Relaxed structures: Ba0.5Pb0.5SnO3/YInO3 on KTa0.75Nb0.25O3(001)

Each layer is strained to the substrate's lattice, and an alloy is one ordered cell. In a superlattice, the layers' middles were held while the interfaces relaxed.

Bulk Ba0.5Pb0.5SnO3, strained in its (001) plane, started from a⁻a⁻c⁺ tilts (Ba0.5Pb0.5SnO3), relaxed in r2SCAN:
{"group": "Cmcm", "cell": {"a": 7.983, "b": 7.983, "c": 8.453}, "sites": [["Ba", "4c", 0, 0.0084, 0.25], ["O", "8e", 0.2151, 0, 0], ["O", "8f", 0, 0.2862, 0.0153], ["O", "8g", 0.2264, 0.2595, 0.75], ["Pb", "4c", 0, 0.4784, 0.75], ["Sn", "8d", 0.25, 0.25, 0]]}

Bulk YInO3, strained in its (001) plane, started from a⁻a⁻c⁺ tilts (YInO3), relaxed in r2SCAN:
{"group": "Pnma", "cell": {"a": 5.645, "b": 8.138, "c": 5.645}, "sites": [["In", "4a", 0, 0, 0], ["O", "4c", 0.0683, 0.25, 0.1423], ["O", "8d", 0.1925, 0.0747, 0.692], ["Y", "4c", 0.0582, 0.75, 0.4802]]}

Bulk YInO3, strained in its (001) plane, started from a⁻a⁻c⁻ tilts (YInO3), relaxed in r2SCAN:
{"group": "Imma", "cell": {"a": 5.645, "b": 8.368, "c": 5.645}, "sites": [["In", "4a", 0, 0, 0], ["O", "4e", 0, 0.25, 0.8531], ["O", "8g", 0.25, 0.0852, 0.25], ["Y", "4e", 0, 0.25, 0.4628]]}

A superlattice of the two layers (5 Ba, 13 In, 72 O, 6 Pb, 11 Sn and 13 Y atoms), relaxed in r2SCAN:
120
Lattice="5.645 0 0 0 5.645 0 0 -0.0784 49.6694" pbc="T T T"
O 3.826 0.93 0.081
O 4.762 3.792 0.21
O 0.136 0.071 2.08
O 2.541 2.806 2.137
Ba 2.804 5.592 2.137
Pb 0.073 2.768 2.201
O 4.042 4.388 4.149
O 4.402 1.569 4.184
Sn 2.796 2.794 4.223
Sn 5.636 5.627 4.225
O 1.598 1.178 4.319
O 1.176 3.998 4.305
O 2.982 2.825 6.334
Pb 5.543 2.889 6.346
O 5.57 5.502 6.342
Ba 2.809 5.626 6.332
O 1.176 1.619 8.399
Sn 2.822 2.794 8.444
O 1.631 4.424 8.412
Sn 0 5.617 8.444
O 4.014 1.164 8.475
O 4.469 3.969 8.488
Pb 0.1 2.787 10.555
O 2.663 2.787 10.555
O 0.053 5.609 10.555
Ba 2.837 5.609 10.555
O 4.469 1.605 12.621
O 4.014 4.41 12.634
O 1.631 1.15 12.697
Sn 2.822 2.78 12.666
O 1.176 3.955 12.71
Sn 0 5.602 12.666
O 2.982 2.773 14.777
Pb 5.545 2.773 14.777
Ba 2.808 5.595 14.777
O 5.592 5.595 14.777
O 1.612 4.381 16.83
O 4.019 1.144 16.948
O 1.192 1.558 16.854
Sn 2.811 2.764 16.888
O 4.442 3.952 16.91
Sn 5.637 5.584 16.884
Pb 0.077 2.845 18.962
O 2.616 2.8 19.012
O 0.046 5.408 19.013
Ba 2.817 5.598 19.014
O 4.461 1.592 20.784
Sn 2.812 2.75 21.117
Sn 5.61 5.574 21.116
O 1.111 3.882 21.175
O 1.697 1.001 21.319
O 3.838 4.504 21.269
Y 2.979 0.128 23.143
O 5.228 0.174 23.133
O 3.071 2.385 23.137
Pb 5.565 2.702 23.26
O 1.938 4.652 24.669
O 0.899 1.835 25.085
In 2.75 2.759 25.291
In 0.126 5.522 25.283
O 3.897 0.998 25.64
O 4.536 3.879 25.762
Y 5.567 2.417 27.202
Y 3 5.274 27.198
O 0.842 0.286 27.314
O 2.043 3.19 27.311
O 3.985 1.091 28.577
O 4.556 3.898 28.62
In 2.864 2.776 29.309
In 0.018 5.583 29.311
O 1.148 1.64 29.949
O 1.722 4.457 29.983
O 3.655 2.36 31.343
Y 0.15 3.083 31.344
O 4.837 5.187 31.341
Y 2.7 0.259 31.365
O 1.084 1.657 32.785
O 1.739 4.48 32.785
In 2.822 2.744 33.393
In 0 5.567 33.393
O 3.906 1.008 34.001
O 4.561 3.831 34.001
O 0.803 0.307 35.428
Y 5.533 2.415 35.428
O 2.019 3.13 35.428
Y 2.934 5.238 35.428
O 3.906 1.008 36.854
O 4.561 3.831 36.854
In 2.822 2.744 37.462
In 0 5.567 37.462
O 1.084 1.657 38.07
O 1.739 4.48 38.07
Y 2.711 0.25 39.497
O 3.626 2.358 39.497
Y 0.112 3.073 39.497
O 4.842 5.181 39.497
O 1.09 1.659 40.921
O 1.741 4.48 40.919
In 2.822 2.748 41.529
In 0.013 5.57 41.529
O 3.928 1.026 42.143
O 4.558 3.844 42.135
O 0.839 0.322 43.563
Y 5.518 2.418 43.559
O 2.01 3.143 43.564
Y 2.976 5.242 43.566
O 3.947 1.025 44.982
O 4.556 3.858 44.966
In 2.808 2.746 45.577
In 0.054 5.558 45.58
O 1.114 1.631 46.274
O 1.746 4.459 46.269
O 3.586 2.421 47.571
O 4.941 5.217 47.619
Y 2.75 0.271 47.676
Y 0.101 3.049 47.692
O 1.122 1.526 49.151
O 1.656 4.445 49.16
In 2.907 2.765 49.643
Sn 5.584 5.561 49.623
